Relaxed structures: Sr2BiSbO2Te3

In Sr2BiSbO2Te3, every Sb atom was replaced by As, Y or In. Each began in the structure of Sr2BiSbO2Te3, and the atoms and the lattice relaxed within its symmetry.

Sr2BiAsO2Te3 (Cm), relaxed in PBEsol (VASP):
{"group": "Cm", "cell": {"a": 13.951, "b": 4.159, "c": 9.498, "beta": 121.81}, "sites": [["As", "2a", 0.3124, 0, 0.8412], ["Bi", "2a", 0.1845, 0.5, 0.1311], ["O", "2a", 0.1868, 0.5, 0.3606], ["O", "2a", 0.313, 0, 0.6529], ["Sr", "2a", 0.1141, 0, 0.4065], ["Sr", "2a", 0.3816, 0.5, 0.5889], ["Te", "2a", 0.1444, 0.5, 0.7388], ["Te", "2a", 0.3756, 0, 0.2846], ["Te", "2a", 0.4876, 0.5, 0.9953]]}

Sr2BiAsO2Te3 (Cm), relaxed in r2SCAN (VASP):
{"group": "Cm", "cell": {"a": 14.189, "b": 4.21, "c": 9.703, "beta": 122.03}, "sites": [["As", "2a", 0.1895, 0.5, 0.1664], ["Bi", "2a", 0.3146, 0, 0.8628], ["O", "2a", 0.1893, 0.5, 0.3485], ["O", "2a", 0.3144, 0, 0.6413], ["Sr", "2a", 0.1207, 0, 0.4114], ["Sr", "2a", 0.3888, 0.5, 0.5983], ["Te", "2a", 0.0081, 0, 0.0063], ["Te", "2a", 0.1238, 0.5, 0.7044], ["Te", "2a", 0.3509, 0, 0.2605]]}

Sr2YBiO2Te3 (Cm), relaxed in PBEsol (VASP):
{"group": "Cm", "cell": {"a": 14.097, "b": 4.236, "c": 9.515, "beta": 121.37}, "sites": [["Bi", "2a", 0.3141, 0, 0.867], ["O", "2a", 0.1848, 0.5, 0.35], ["O", "2a", 0.3081, 0, 0.6368], ["Sr", "2a", 0.1158, 0, 0.4056], ["Sr", "2a", 0.3749, 0.5, 0.5851], ["Te", "2a", 0.0065, 0, 0.9946], ["Te", "2a", 0.132, 0.5, 0.7484], ["Te", "2a", 0.3737, 0, 0.2718], ["Y", "2a", 0.19, 0.5, 0.1406]]}

Sr2YBiO2Te3 (Cm), relaxed in r2SCAN (VASP):
{"group": "Cm", "cell": {"a": 14.321, "b": 4.294, "c": 9.66, "beta": 121.55}, "sites": [["Bi", "2a", 0.3144, 0, 0.8633], ["O", "2a", 0.1846, 0.5, 0.3499], ["O", "2a", 0.3072, 0, 0.6374], ["Sr", "2a", 0.1153, 0, 0.404], ["Sr", "2a", 0.3736, 0.5, 0.5843], ["Te", "2a", 0.0071, 0, 0.9939], ["Te", "2a", 0.1363, 0.5, 0.7507], ["Te", "2a", 0.3719, 0, 0.274], ["Y", "2a", 0.1895, 0.5, 0.1425]]}

Sr2InBiO2Te3 (Cm), relaxed in PBEsol (VASP):
{"group": "Cm", "cell": {"a": 14.04, "b": 4.178, "c": 9.816, "beta": 122.67}, "sites": [["Bi", "2a", 0.312, 0, 0.8604], ["In", "2a", 0.1894, 0.5, 0.1585], ["O", "2a", 0.1863, 0.5, 0.3678], ["O", "2a", 0.3151, 0, 0.6452], ["Sr", "2a", 0.1184, 0, 0.4085], ["Sr", "2a", 0.3793, 0.5, 0.5902], ["Te", "2a", 0.0156, 0, 0.9981], ["Te", "2a", 0.1266, 0.5, 0.7234], ["Te", "2a", 0.3573, 0, 0.248]]}

Sr2InBiO2Te3 (Cm), relaxed in r2SCAN (VASP):
{"group": "Cm", "cell": {"a": 14.235, "b": 4.208, "c": 10.159, "beta": 123.36}, "sites": [["Bi", "2a", 0.191, 0.5, 0.1476], ["In", "2a", 0.3093, 0, 0.8311], ["O", "2a", 0.1848, 0.5, 0.3515], ["O", "2a", 0.3107, 0, 0.6283], ["Sr", "2a", 0.1185, 0, 0.4027], ["Sr", "2a", 0.3819, 0.5, 0.593], ["Te", "2a", 0.146, 0.5, 0.7555], ["Te", "2a", 0.375, 0, 0.2914], ["Te", "2a", 0.4829, 0.5, 0.9989]]}

Sr2BiAsO2Te3 (Cm), held on the lattice of Sr2BiSbO2Te3, relaxed in HSE06 (VASP):
{"group": "Cm", "cell": {"a": 14.344, "b": 4.253, "c": 9.736, "beta": 121.88}, "sites": [["As", "2a", 0.3103, 0, 0.8313], ["Bi", "2a", 0.1853, 0.5, 0.1394], ["O", "2a", 0.1816, 0.5, 0.3555], ["O", "2a", 0.3078, 0, 0.6486], ["Sr", "2a", 0.1085, 0, 0.3963], ["Sr", "2a", 0.3716, 0.5, 0.5839], ["Te", "2a", 0.1599, 0.5, 0.7487], ["Te", "2a", 0.3765, 0, 0.3049], ["Te", "2a", 0.4986, 0.5, 0.9914]]}

Sr2BiAsO2Te3 (Cm), held on the lattice of Sr2BiSbO2Te3, relaxed in PBEsol (VASP):
{"group": "Cm", "cell": {"a": 14.106, "b": 4.222, "c": 9.544, "beta": 121.39}, "sites": [["As", "2a", 0.313, 0, 0.8388], ["Bi", "2a", 0.1843, 0.5, 0.1334], ["O", "2a", 0.1846, 0.5, 0.3605], ["O", "2a", 0.3119, 0, 0.6502], ["Sr", "2a", 0.1138, 0, 0.405], ["Sr", "2a", 0.3766, 0.5, 0.5858], ["Te", "2a", 0.151, 0.5, 0.744], ["Te", "2a", 0.3741, 0, 0.2886], ["Te", "2a", 0.4907, 0.5, 0.9936]]}

Sr2BiAsO2Te3 (Cm), held on the lattice of Sr2BiSbO2Te3, relaxed in r2SCAN (VASP):
{"group": "Cm", "cell": {"a": 14.307, "b": 4.271, "c": 9.738, "beta": 121.59}, "sites": [["As", "2a", 0.1897, 0.5, 0.1689], ["Bi", "2a", 0.3145, 0, 0.8607], ["O", "2a", 0.1908, 0.5, 0.3511], ["O", "2a", 0.3168, 0, 0.6419], ["Sr", "2a", 0.1259, 0, 0.4144], ["Sr", "2a", 0.3899, 0.5, 0.6009], ["Te", "2a", 0.0037, 0, 0.0074], ["Te", "2a", 0.1239, 0.5, 0.699], ["Te", "2a", 0.3448, 0, 0.2557]]}
